Relaxed surfaces of Sr2NaCo8Al8 (P4/mmm)

Miller indices refer to the conventional cell with roughly a = 4.0 Å, c = 20.2 Å. A slab's termination, or an adsorbate's site, needn't be the most stable one. Unless it was free, the lattice is the bulk crystal's, which may come from another functional.

A (001) slab (8 Al, 8 Co, 1 Na and 2 Sr atoms), relaxed in r2SCAN with the first 10 atoms held:
19
Lattice="4.028 0 0 0 4.028 0 0 0 32.0365" pbc="T T F"
Co 2.014 0 13.202
Co 0 2.014 13.202
Al 0 0 14.619
Al 2.014 2.014 14.619
Co 2.014 0 16.036
Co 0 2.014 16.036
Al 0 0 17.449
Al 2.014 2.014 17.532
Co 2.014 0 18.885
Co 0 2.014 18.885
Sr 2.014 2.014 7.696
Al 0 0 9.101
Co 2.014 0 10.358
Co 0 2.014 10.358
Al 2.014 2.014 11.705
Al 0 0 11.785
Al 0 0 20.119
Sr 2.014 2.014 21.538
Na 0 0 24.371
